Relaxed surfaces of CrVNb10Te15As (Pm)

Miller indices refer to the conventional cell with roughly a = 14.6 Å, b = 7.5 Å, c = 6.7 Å, beta = 115.9°. A slab's termination, or an adsorbate's site, needn't be the most stable one. Unless it was free, the lattice is the bulk crystal's, which may come from another functional.

A (20-1) slab with H added as an adsorbate (4 As, 4 Cr, 1 H, 40 Nb, 60 Te and 4 V atoms, net moment 0.3 μB), relaxed in r2SCAN with the first 56 atoms held:
113
Lattice="14.8503 0 0 -0.0062 15.2482 0 0 0 24.5865" pbc="T T F"
Te -0.002 2.458 6.069
Te 7.423 2.458 6.069
Te 5.554 10.016 6.128
Te 12.979 10.016 6.128
Te 1.862 9.986 6.181
Te 9.288 9.986 6.181
Te 3.71 2.323 6.355
Te 11.135 2.323 6.355
Te 7.415 6.413 6.37
Te 14.84 6.413 6.37
Te 1.835 14.035 6.43
Te 5.599 14.035 6.423
Te 9.26 14.035 6.43
Te 13.024 14.035 6.423
Te 3.712 6.449 6.472
Te 11.137 6.449 6.472
Nb 5.558 4.449 7.022
Nb 12.983 4.449 7.022
Nb 1.855 4.455 7.018
Nb 9.28 4.455 7.018
Nb 0.006 12.026 7.006
Nb 3.714 12.045 6.96
Nb 7.431 12.026 7.006
Nb 11.139 12.045 6.96
V 3.752 8.846 8.007
Cr 7.368 8.759 7.967
V 11.177 8.846 8.007
Cr 14.793 8.759 7.967
Nb 1.475 1.077 8.099
Nb 5.947 1.074 8.103
Nb 8.9 1.077 8.099
Nb 13.372 1.074 8.103
Nb 7.42 5.538 9.109
Nb 14.845 5.538 9.109
Nb 1.717 13.174 9.149
Nb 5.693 13.178 9.147
Nb 9.142 13.174 9.149
Nb 13.118 13.178 9.147
Nb 3.709 5.485 9.152
Nb 11.134 5.485 9.152
Te 1.814 3.514 9.514
Te 5.601 3.508 9.519
Te 9.239 3.514 9.514
Te 13.027 3.508 9.519
Te 7.414 11.087 9.488
Te 14.839 11.087 9.488
Te 3.711 11.219 9.47
Te 11.136 11.219 9.47
Te 3.708 0.051 9.808
Te 11.133 0.051 9.808
Te 1.872 7.675 9.821
Te 9.298 7.675 9.821
Te 5.536 7.655 9.857
Te 12.961 7.655 9.857
As -0.001 15.119 9.95
As 7.425 15.119 9.95
Te -0.003 5.583 12.195
Te 7.428 5.578 12.194
Te 5.562 13.155 12.207
Te 12.987 13.152 12.209
Te 3.709 5.475 12.282
Te 11.133 5.48 12.291
Te 1.84 13.129 12.251
Te 9.27 13.125 12.255
Te 5.589 2.024 12.447
Te 1.845 2.023 12.458
Te 9.271 2.025 12.459
Te 13.014 2.037 12.457
Te 3.679 9.714 12.472
Te 7.447 9.684 12.467
Te 11.148 9.703 12.492
Te 14.833 9.678 12.484
Nb 0 0.013 12.921
Nb 3.718 0.026 12.936
Nb 7.43 0.009 12.918
Nb 11.149 0.029 12.94
Nb 1.844 7.703 12.984
Nb 5.558 7.703 12.976
Nb 9.288 7.704 12.985
Nb 12.992 7.69 12.991
Cr 14.791 11.989 14.046
Nb 1.708 4.342 14.106
Nb 5.731 4.323 14.115
Nb 9.102 4.335 14.115
Nb 13.169 4.344 14.135
Cr 7.361 11.993 14.051
V 11.175 12.046 14.073
V 3.752 12.061 14.075
H 5.557 8.968 14.304
Nb 1.737 1.126 15.002
Nb 5.658 1.12 14.987
Nb 9.17 1.129 15.002
Nb 13.077 1.121 14.991
Nb 3.702 8.781 15.025
Nb 7.417 8.783 15.021
Nb 11.14 8.773 15.026
Nb 14.833 8.777 15.02
As 7.414 3.031 15.541
As 14.841 3.034 15.532
Te 7.408 14.346 15.641
Te 14.825 14.341 15.637
Te 3.696 14.449 15.64
Te 11.122 14.442 15.641
Te 5.574 6.733 15.697
Te 1.839 6.789 15.667
Te 9.259 6.789 15.666
Te 13 6.778 15.687
Te 3.707 3.158 15.845
Te 11.131 3.17 15.845
Te 1.854 10.842 15.833
Te 9.273 10.835 15.839
Te 12.979 10.817 15.89
Te 5.552 10.9 15.931

A (20-1) slab with H added as an adsorbate (4 As, 4 Cr, 1 H, 40 Nb, 60 Te and 4 V atoms, net moment 0.2 μB), relaxed in r2SCAN with the first 56 atoms held:
113
Lattice="14.8503 0 0 -0.0062 15.2482 0 0 0 24.5865" pbc="T T F"
Te 5.551 10.833 6.198
Te 12.976 10.833 6.198
Te 1.853 10.86 6.248
Te 9.278 10.86 6.248
Te 3.709 3.203 6.256
Te 11.134 3.203 6.256
Te 1.83 6.801 6.45
Te 5.58 6.798 6.441
Te 9.256 6.801 6.45
Te 13.005 6.798 6.441
As 7.419 3.041 6.49
As 14.845 3.041 6.49
Te 7.41 14.34 6.464
Te 14.835 14.34 6.464
Te 3.706 14.466 6.501
Te 11.131 14.466 6.501
Nb 1.731 1.144 7.049
Nb 9.156 1.144 7.049
Nb 3.704 8.785 7.031
Nb 11.129 8.785 7.031
Nb 5.684 1.144 7.053
Nb 13.11 1.144 7.053
Nb 7.417 8.795 7.061
Nb 14.842 8.795 7.061
Nb 1.629 4.374 7.968
Nb 5.796 4.369 7.956
Nb 9.054 4.374 7.968
Nb 13.221 4.369 7.956
V 3.749 12.081 8.029
V 11.175 12.081 8.029
Cr 7.37 12.019 8.054
Cr 14.795 12.019 8.054
Nb 0.011 0.023 9.191
Nb 7.436 0.023 9.191
Nb 3.713 0.069 9.218
Nb 11.138 0.069 9.218
Nb 1.844 7.715 9.161
Nb 5.566 7.709 9.155
Nb 9.27 7.715 9.161
Nb 12.992 7.709 9.155
Te 3.712 9.715 9.517
Te 11.137 9.715 9.517
Te 1.827 2.047 9.554
Te 5.608 2.045 9.557
Te 9.252 2.047 9.554
Te 13.034 2.045 9.557
Te 7.415 9.705 9.56
Te 14.84 9.705 9.56
Te 3.704 5.503 9.778
Te 11.129 5.503 9.778
Te 1.851 13.155 9.878
Te 5.56 13.181 9.916
Te 9.277 13.155 9.878
Te 12.985 13.181 9.916
Te -0.003 5.623 9.95
Te 7.422 5.623 9.95
As -0.003 15.165 12.16
As 7.415 15.161 12.187
Te 3.704 0.079 12.324
Te 11.135 0.087 12.318
Te 1.863 7.695 12.301
Te 5.532 7.675 12.265
Te 9.288 7.688 12.296
Te 12.964 7.674 12.264
Te 1.806 3.522 12.514
Te 5.603 3.515 12.512
Te 9.234 3.535 12.502
Te 13.033 3.515 12.508
Te 0.002 11.11 12.524
Te 7.387 11.114 12.512
Te 11.186 11.237 12.522
Te 3.706 11.252 12.544
Nb 3.705 5.5 12.968
Nb 11.14 5.503 12.964
Nb 7.411 5.557 13.023
Nb 14.842 5.555 13.027
Nb 1.707 13.209 12.977
Nb 5.697 13.21 13.001
Nb 9.17 13.195 12.977
Nb 13.151 13.212 12.984
Nb 1.488 1.103 13.998
Nb 5.906 1.093 14.007
Nb 8.926 1.133 13.985
Nb 13.34 1.089 13.997
Cr 7.367 8.788 14.119
Cr 14.785 8.794 14.121
V 3.742 8.881 14.079
V 11.158 8.856 14.08
H 9.245 11.89 14.292
Nb 1.843 4.462 15.048
Nb 5.546 4.456 15.043
Nb 9.262 4.463 15.04
Nb 12.991 4.456 15.039
Nb 14.839 12.041 15.047
Nb 7.44 12.03 15.066
Nb 3.676 12.061 15.088
Nb 11.067 12.057 15.081
Te 11.132 6.442 15.637
Te 3.701 6.455 15.636
Te 3.701 2.332 15.729
Te 11.127 2.335 15.712
Te 7.401 6.416 15.743
Te 14.834 6.423 15.744
Te 1.809 14.05 15.691
Te 5.586 14.022 15.716
Te 12.98 14.027 15.696
Te 9.228 14.109 15.723
Te 9.275 9.932 15.949
Te 1.846 10.004 15.885
Te 5.542 10.049 15.944
Te 12.957 10.038 15.923
Te 7.417 2.476 16.002
Te 14.842 2.467 16.011

A (20-1) slab with H added as an adsorbate (4 As, 4 Cr, 1 H, 40 Nb, 60 Te and 4 V atoms, net moment 0.1 μB), relaxed in r2SCAN with the first 56 atoms held:
113
Lattice="14.8503 0 0 -0.0062 15.2482 0 0 0 24.5865" pbc="T T F"
Te 5.551 10.833 6.198
Te 12.976 10.833 6.198
Te 1.853 10.86 6.248
Te 9.278 10.86 6.248
Te 3.709 3.203 6.256
Te 11.134 3.203 6.256
Te 1.83 6.801 6.45
Te 5.58 6.798 6.441
Te 9.256 6.801 6.45
Te 13.005 6.798 6.441
As 7.419 3.041 6.49
As 14.845 3.041 6.49
Te 7.41 14.34 6.464
Te 14.835 14.34 6.464
Te 3.706 14.466 6.501
Te 11.131 14.466 6.501
Nb 1.731 1.144 7.049
Nb 9.156 1.144 7.049
Nb 3.704 8.785 7.031
Nb 11.129 8.785 7.031
Nb 5.684 1.144 7.053
Nb 13.11 1.144 7.053
Nb 7.417 8.795 7.061
Nb 14.842 8.795 7.061
Nb 1.629 4.374 7.968
Nb 5.796 4.369 7.956
Nb 9.054 4.374 7.968
Nb 13.221 4.369 7.956
V 3.749 12.081 8.029
V 11.175 12.081 8.029
Cr 7.37 12.019 8.054
Cr 14.795 12.019 8.054
Nb 0.011 0.023 9.191
Nb 7.436 0.023 9.191
Nb 3.713 0.069 9.218
Nb 11.138 0.069 9.218
Nb 1.844 7.715 9.161
Nb 5.566 7.709 9.155
Nb 9.27 7.715 9.161
Nb 12.992 7.709 9.155
Te 3.712 9.715 9.517
Te 11.137 9.715 9.517
Te 1.827 2.047 9.554
Te 5.608 2.045 9.557
Te 9.252 2.047 9.554
Te 13.034 2.045 9.557
Te 7.415 9.705 9.56
Te 14.84 9.705 9.56
Te 3.704 5.503 9.778
Te 11.129 5.503 9.778
Te 1.851 13.155 9.878
Te 5.56 13.181 9.916
Te 9.277 13.155 9.878
Te 12.985 13.181 9.916
Te -0.003 5.623 9.95
Te 7.422 5.623 9.95
As -0.005 15.173 12.114
As 7.423 15.159 12.175
Te 3.698 0.086 12.337
Te 11.146 0.09 12.339
Te 1.871 7.691 12.296
Te 5.539 7.67 12.258
Te 9.295 7.688 12.291
Te 12.968 7.67 12.263
Te 1.805 3.504 12.518
Te 5.611 3.514 12.505
Te 9.236 3.518 12.511
Te 13.042 3.504 12.513
Te 7.412 11.109 12.525
Te 14.834 11.114 12.517
Te 3.7 11.256 12.539
Te 11.136 11.25 12.538
Nb 0.001 5.545 13.026
Nb 3.71 5.491 12.96
Nb 7.421 5.549 13.025
Nb 11.137 5.494 12.962
Nb 1.684 13.223 12.959
Nb 5.692 13.201 13.002
Nb 9.131 13.204 12.985
Nb 13.128 13.216 12.98
Nb 1.481 1.067 14.045
Nb 5.933 1.107 14.002
Nb 8.917 1.105 14.008
Nb 13.373 1.071 14.04
Cr 7.374 8.776 14.102
Cr 14.801 8.795 14.113
V 3.754 8.877 14.066
V 11.169 8.868 14.067
H 0.003 0.221 14.684
Nb 1.867 4.474 15.04
Nb 5.569 4.455 15.039
Nb 9.276 4.46 15.042
Nb 12.986 4.469 15.037
Nb -0.006 12.037 15.039
Nb 7.429 12.034 15.05
Nb 3.796 12.04 15.086
Nb 11.081 12.038 15.085
Te 3.723 6.458 15.626
Te 11.135 6.454 15.63
Te 3.707 2.317 15.714
Te 11.147 2.319 15.713
Te 7.419 6.417 15.741
Te 14.846 6.43 15.732
Te 1.882 13.997 15.694
Te 9.244 14.044 15.699
Te 12.975 14.007 15.716
Te 5.624 14.051 15.714
Te 1.867 10.012 15.863
Te 5.567 10.013 15.946
Te 9.28 9.992 15.895
Te 12.972 10.033 15.921
Te 7.426 2.477 16.019
Te 0.003 2.539 16.062

A (20-1) slab (4 As, 4 Cr, 40 Nb, 60 Te and 4 V atoms), relaxed in r2SCAN with the first 56 atoms held:
112
Lattice="14.8503 0 0 -0.0062 15.2482 0 0 0 24.5865" pbc="T T F"
Te -0.002 2.458 6.069
Te 7.423 2.458 6.069
Te 5.554 10.016 6.128
Te 12.979 10.016 6.128
Te 1.862 9.986 6.181
Te 9.288 9.986 6.181
Te 3.71 2.323 6.355
Te 11.135 2.323 6.355
Te 7.415 6.413 6.37
Te 14.84 6.413 6.37
Te 1.835 14.035 6.43
Te 5.599 14.035 6.423
Te 9.26 14.035 6.43
Te 13.024 14.035 6.423
Te 3.712 6.449 6.472
Te 11.137 6.449 6.472
Nb 5.558 4.449 7.022
Nb 12.983 4.449 7.022
Nb 1.855 4.455 7.018
Nb 9.28 4.455 7.018
Nb 0.006 12.026 7.006
Nb 3.714 12.045 6.96
Nb 7.431 12.026 7.006
Nb 11.139 12.045 6.96
V 3.752 8.846 8.007
Cr 7.368 8.759 7.967
V 11.177 8.846 8.007
Cr 14.793 8.759 7.967
Nb 1.475 1.077 8.099
Nb 5.947 1.074 8.103
Nb 8.9 1.077 8.099
Nb 13.372 1.074 8.103
Nb 7.42 5.538 9.109
Nb 14.845 5.538 9.109
Nb 1.717 13.174 9.149
Nb 5.693 13.178 9.147
Nb 9.142 13.174 9.149
Nb 13.118 13.178 9.147
Nb 3.709 5.485 9.152
Nb 11.134 5.485 9.152
Te 1.814 3.514 9.514
Te 5.601 3.508 9.519
Te 9.239 3.514 9.514
Te 13.027 3.508 9.519
Te 7.414 11.087 9.488
Te 14.839 11.087 9.488
Te 3.711 11.219 9.47
Te 11.136 11.219 9.47
Te 3.708 0.051 9.808
Te 11.133 0.051 9.808
Te 1.872 7.675 9.821
Te 9.298 7.675 9.821
Te 5.536 7.655 9.857
Te 12.961 7.655 9.857
As -0.001 15.119 9.95
As 7.425 15.119 9.95
Te 7.42 5.583 12.195
Te 14.846 5.583 12.195
Te 1.843 13.13 12.249
Te 5.563 13.152 12.205
Te 12.987 13.152 12.205
Te 3.71 5.486 12.281
Te 11.135 5.485 12.284
Te 9.27 13.13 12.25
Te 1.85 2.022 12.461
Te 5.589 2.036 12.458
Te 9.276 2.022 12.46
Te 13.014 2.038 12.456
Te 3.712 9.7 12.489
Te 7.414 9.677 12.48
Te 11.138 9.699 12.49
Te 14.84 9.677 12.48
Nb 0 0.013 12.916
Nb 3.727 0.027 12.938
Nb 7.426 0.012 12.917
Nb 11.154 0.029 12.938
Nb 1.848 7.695 12.974
Nb 5.565 7.692 12.987
Nb 9.271 7.695 12.974
Nb 12.992 7.691 12.987
Cr 7.371 11.987 14.044
Cr 14.794 11.987 14.044
Nb 1.708 4.342 14.11
Nb 5.724 4.345 14.134
Nb 9.125 4.342 14.111
Nb 13.155 4.346 14.138
V 3.749 12.045 14.065
V 11.175 12.044 14.067
Nb 1.737 1.125 15.006
Nb 5.653 1.121 14.992
Nb 9.16 1.127 15.004
Nb 13.076 1.122 14.99
Nb 3.706 8.777 15.023
Nb 7.418 8.775 15.014
Nb 11.129 8.775 15.023
Nb 14.845 8.775 15.015
As 7.412 3.038 15.535
As 14.839 3.038 15.531
Te 7.401 14.34 15.635
Te 14.823 14.341 15.635
Te 3.695 14.441 15.637
Te 11.119 14.442 15.637
Te 1.841 6.785 15.665
Te 5.572 6.785 15.68
Te 9.263 6.784 15.665
Te 12.998 6.785 15.681
Te 1.85 10.845 15.825
Te 9.275 10.842 15.828
Te 3.705 3.16 15.855
Te 11.129 3.162 15.852
Te 5.554 10.815 15.88
Te 12.978 10.813 15.882

A (20-1) slab with N added as an adsorbate (4 As, 4 Cr, 1 N, 40 Nb, 60 Te and 4 V atoms, net moment 0.2 μB), relaxed in r2SCAN with the first 56 atoms held:
113
Lattice="14.8503 0 0 -0.0062 15.2482 0 0 0 24.5865" pbc="T T F"
Te 5.551 10.833 6.198
Te 12.976 10.833 6.198
Te 1.853 10.86 6.248
Te 9.278 10.86 6.248
Te 3.709 3.203 6.256
Te 11.134 3.203 6.256
Te 1.83 6.801 6.45
Te 5.58 6.798 6.441
Te 9.256 6.801 6.45
Te 13.005 6.798 6.441
As 7.419 3.041 6.49
As 14.845 3.041 6.49
Te 7.41 14.34 6.464
Te 14.835 14.34 6.464
Te 3.706 14.466 6.501
Te 11.131 14.466 6.501
Nb 1.731 1.144 7.049
Nb 9.156 1.144 7.049
Nb 3.704 8.785 7.031
Nb 11.129 8.785 7.031
Nb 5.684 1.144 7.053
Nb 13.11 1.144 7.053
Nb 7.417 8.795 7.061
Nb 14.842 8.795 7.061
Nb 1.629 4.374 7.968
Nb 5.796 4.369 7.956
Nb 9.054 4.374 7.968
Nb 13.221 4.369 7.956
V 3.749 12.081 8.029
V 11.175 12.081 8.029
Cr 7.37 12.019 8.054
Cr 14.795 12.019 8.054
Nb 0.011 0.023 9.191
Nb 7.436 0.023 9.191
Nb 3.713 0.069 9.218
Nb 11.138 0.069 9.218
Nb 1.844 7.715 9.161
Nb 5.566 7.709 9.155
Nb 9.27 7.715 9.161
Nb 12.992 7.709 9.155
Te 3.712 9.715 9.517
Te 11.137 9.715 9.517
Te 1.827 2.047 9.554
Te 5.608 2.045 9.557
Te 9.252 2.047 9.554
Te 13.034 2.045 9.557
Te 7.415 9.705 9.56
Te 14.84 9.705 9.56
Te 3.704 5.503 9.778
Te 11.129 5.503 9.778
Te 1.851 13.155 9.878
Te 5.56 13.181 9.916
Te 9.277 13.155 9.878
Te 12.985 13.181 9.916
Te -0.003 5.623 9.95
Te 7.422 5.623 9.95
As -0.005 15.181 12.138
Te 5.513 7.607 12.17
As 7.43 15.168 12.179
Te 3.711 0.086 12.327
Te 11.144 0.087 12.313
Te 1.874 7.694 12.285
Te 9.272 7.711 12.316
Te 12.965 7.685 12.266
Te 1.79 3.516 12.492
Te 5.597 3.516 12.495
Te 13.031 3.525 12.512
Te 9.241 3.551 12.499
Te 0.003 11.103 12.518
Te 7.409 11.133 12.615
Te 3.734 11.264 12.616
Te 11.155 11.256 12.552
Nb 3.678 5.484 12.943
Nb 11.143 5.519 12.962
Nb -0.002 5.564 13.011
Nb 7.404 5.557 13.009
Nb 1.669 13.235 12.952
Nb 9.176 13.227 12.991
Nb 13.169 13.223 12.963
Nb 5.703 13.236 13.063
Nb 1.475 1.127 13.98
Nb 5.934 1.116 13.991
Nb 13.353 1.091 13.999
Nb 8.93 1.156 13.981
Cr 7.197 8.734 14.091
Cr 14.827 8.8 14.122
V 3.972 8.863 14.13
V 11.17 8.88 14.085
Nb 5.545 4.449 15.028
Nb 1.839 4.453 15.027
Nb 9.286 4.469 15.041
Nb 12.995 4.472 15.04
N 5.505 9.204 15.015
Nb 0.064 12.026 15.036
Nb 7.535 12.145 15.132
Nb 11.055 12.052 15.095
Nb 3.696 12.164 15.147
Te 3.691 6.44 15.616
Te 11.138 6.462 15.636
Te 3.697 2.338 15.713
Te 11.143 2.354 15.717
Te -0.001 6.431 15.736
Te 7.398 6.403 15.738
Te 13.027 14.002 15.68
Te 1.82 14.098 15.663
Te 9.312 14.144 15.682
Te 1.965 9.977 15.847
Te 5.629 14.123 15.76
Te 9.25 9.992 15.894
Te 12.993 10.048 15.92
Te 7.426 2.49 16.004
Te 14.84 2.478 16.015
Te 5.591 10.589 16.559

A (20-1) slab with N added as an adsorbate (4 As, 4 Cr, 1 N, 40 Nb, 60 Te and 4 V atoms, net moment 0.7 μB), relaxed in r2SCAN with the first 56 atoms held:
113
Lattice="14.8503 0 0 -0.0062 15.2482 0 0 0 24.5865" pbc="T T F"
Te -0.002 2.458 6.069
Te 7.423 2.458 6.069
Te 5.554 10.016 6.128
Te 12.979 10.016 6.128
Te 1.862 9.986 6.181
Te 9.288 9.986 6.181
Te 3.71 2.323 6.355
Te 11.135 2.323 6.355
Te 7.415 6.413 6.37
Te 14.84 6.413 6.37
Te 1.835 14.035 6.43
Te 5.599 14.035 6.423
Te 9.26 14.035 6.43
Te 13.024 14.035 6.423
Te 3.712 6.449 6.472
Te 11.137 6.449 6.472
Nb 5.558 4.449 7.022
Nb 12.983 4.449 7.022
Nb 1.855 4.455 7.018
Nb 9.28 4.455 7.018
Nb 0.006 12.026 7.006
Nb 3.714 12.045 6.96
Nb 7.431 12.026 7.006
Nb 11.139 12.045 6.96
V 3.752 8.846 8.007
Cr 7.368 8.759 7.967
V 11.177 8.846 8.007
Cr 14.793 8.759 7.967
Nb 1.475 1.077 8.099
Nb 5.947 1.074 8.103
Nb 8.9 1.077 8.099
Nb 13.372 1.074 8.103
Nb 7.42 5.538 9.109
Nb 14.845 5.538 9.109
Nb 1.717 13.174 9.149
Nb 5.693 13.178 9.147
Nb 9.142 13.174 9.149
Nb 13.118 13.178 9.147
Nb 3.709 5.485 9.152
Nb 11.134 5.485 9.152
Te 1.814 3.514 9.514
Te 5.601 3.508 9.519
Te 9.239 3.514 9.514
Te 13.027 3.508 9.519
Te 7.414 11.087 9.488
Te 14.839 11.087 9.488
Te 3.711 11.219 9.47
Te 11.136 11.219 9.47
Te 3.708 0.051 9.808
Te 11.133 0.051 9.808
Te 1.872 7.675 9.821
Te 9.298 7.675 9.821
Te 5.536 7.655 9.857
Te 12.961 7.655 9.857
As -0.001 15.119 9.95
As 7.425 15.119 9.95
Te 5.555 13.216 12.126
Te 7.432 5.574 12.201
Te 14.844 5.581 12.18
Te 1.855 13.124 12.233
Te 12.989 13.134 12.206
Te 3.717 5.472 12.298
Te 11.147 5.478 12.267
Te 9.257 13.111 12.25
Te 1.833 2.019 12.431
Te 5.585 2.037 12.442
Te 9.284 2.005 12.439
Te 13.009 2.021 12.462
Te 0.004 9.671 12.479
Te 11.142 9.693 12.488
Te 7.401 9.649 12.575
Te 3.738 9.691 12.585
Nb 3.707 0.041 12.92
Nb 7.425 0.017 12.903
Nb 11.142 0.008 12.929
Nb -0.001 15.244 12.894
Nb 1.837 7.674 12.986
Nb 9.313 7.67 12.984
Nb 13 7.694 12.981
Nb 5.557 7.659 13.077
Cr 7.218 12.047 14.027
Cr 14.84 11.976 14.033
Nb 1.655 4.301 14.09
Nb 5.759 4.329 14.127
Nb 9.159 4.299 14.092
Nb 13.154 4.342 14.127
V 11.164 12.026 14.068
V 3.985 12.063 14.155
Nb 1.735 1.129 14.977
Nb 5.653 1.131 14.977
Nb 9.199 1.113 14.989
Nb 13.093 1.1 14.991
Nb 0.062 8.778 15.017
Nb 11.106 8.776 15.025
N 5.529 11.652 14.988
Nb 3.649 8.655 15.102
Nb 7.527 8.661 15.099
As 7.439 3.022 15.516
As 14.829 3.015 15.556
Te -0.006 14.324 15.622
Te 7.403 14.361 15.635
Te 11.134 14.421 15.634
Te 3.689 14.462 15.635
Te 1.81 6.701 15.66
Te 5.597 6.705 15.75
Te 9.338 6.695 15.661
Te 13.022 6.809 15.67
Te 3.698 3.158 15.822
Te 1.946 10.872 15.814
Te 9.231 10.853 15.816
Te 11.152 3.139 15.851
Te 13.003 10.808 15.858
Te 5.589 10.247 16.506

A (20-1) slab (4 As, 4 Cr, 40 Nb, 60 Te and 4 V atoms), relaxed in r2SCAN with the first 56 atoms held:
112
Lattice="14.8503 0 0 -0.0062 15.2482 0 0 0 24.5865" pbc="T T F"
Te 5.551 10.833 6.198
Te 12.976 10.833 6.198
Te 1.853 10.86 6.248
Te 9.278 10.86 6.248
Te 3.709 3.203 6.256
Te 11.134 3.203 6.256
Te 1.83 6.801 6.45
Te 5.58 6.798 6.441
Te 9.256 6.801 6.45
Te 13.005 6.798 6.441
As 7.419 3.041 6.49
As 14.845 3.041 6.49
Te 7.41 14.34 6.464
Te 14.835 14.34 6.464
Te 3.706 14.466 6.501
Te 11.131 14.466 6.501
Nb 1.731 1.144 7.049
Nb 9.156 1.144 7.049
Nb 3.704 8.785 7.031
Nb 11.129 8.785 7.031
Nb 5.684 1.144 7.053
Nb 13.11 1.144 7.053
Nb 7.417 8.795 7.061
Nb 14.842 8.795 7.061
Nb 1.629 4.374 7.968
Nb 5.796 4.369 7.956
Nb 9.054 4.374 7.968
Nb 13.221 4.369 7.956
V 3.749 12.081 8.029
V 11.175 12.081 8.029
Cr 7.37 12.019 8.054
Cr 14.795 12.019 8.054
Nb 0.011 0.023 9.191
Nb 7.436 0.023 9.191
Nb 3.713 0.069 9.218
Nb 11.138 0.069 9.218
Nb 1.844 7.715 9.161
Nb 5.566 7.709 9.155
Nb 9.27 7.715 9.161
Nb 12.992 7.709 9.155
Te 3.712 9.715 9.517
Te 11.137 9.715 9.517
Te 1.827 2.047 9.554
Te 5.608 2.045 9.557
Te 9.252 2.047 9.554
Te 13.034 2.045 9.557
Te 7.415 9.705 9.56
Te 14.84 9.705 9.56
Te 3.704 5.503 9.778
Te 11.129 5.503 9.778
Te 1.851 13.155 9.878
Te 5.56 13.181 9.916
Te 9.277 13.155 9.878
Te 12.985 13.181 9.916
Te -0.003 5.623 9.95
Te 7.422 5.623 9.95
As -0.006 15.168 12.159
As 7.422 15.164 12.166
Te 3.707 0.08 12.323
Te 11.133 0.082 12.322
Te 1.871 7.697 12.297
Te 5.54 7.672 12.263
Te 9.292 7.698 12.301
Te 12.967 7.674 12.265
Te 1.811 3.518 12.515
Te 5.609 3.523 12.508
Te 9.236 3.523 12.515
Te 13.036 3.524 12.507
Te 7.41 11.113 12.525
Te 14.833 11.111 12.523
Te 3.7 11.255 12.542
Te 11.135 11.252 12.542
Nb 3.708 5.501 12.965
Nb 11.136 5.502 12.967
Nb 0.002 5.557 13.025
Nb 7.423 5.558 13.027
Nb 1.684 13.22 12.961
Nb 5.692 13.21 12.992
Nb 9.125 13.212 12.971
Nb 13.125 13.214 12.984
Nb 1.495 1.094 14.004
Nb 5.925 1.106 13.994
Nb 8.921 1.099 14.002
Nb 13.352 1.105 13.993
Cr 7.372 8.787 14.117
Cr 14.798 8.792 14.122
V 3.753 8.878 14.074
V 11.175 8.876 14.074
Nb 1.852 4.462 15.046
Nb 5.566 4.458 15.044
Nb 9.279 4.462 15.047
Nb 12.992 4.457 15.043
Nb -0.003 12.038 15.042
Nb 7.425 12.043 15.048
Nb 3.747 12.057 15.085
Nb 11.148 12.061 15.083
Te 3.713 6.453 15.631
Te 11.139 6.454 15.633
Te 3.711 2.335 15.72
Te 11.138 2.336 15.72
Te 7.419 6.419 15.745
Te 14.843 6.421 15.743
Te 1.844 14.032 15.678
Te 9.265 14.042 15.684
Te 13.027 14.049 15.697
Te 5.606 14.054 15.704
Te 1.861 10.009 15.872
Te 5.558 10.036 15.948
Te 9.293 10.017 15.885
Te 12.98 10.033 15.935
Te -0.001 2.471 16.013
Te 7.424 2.472 16.011
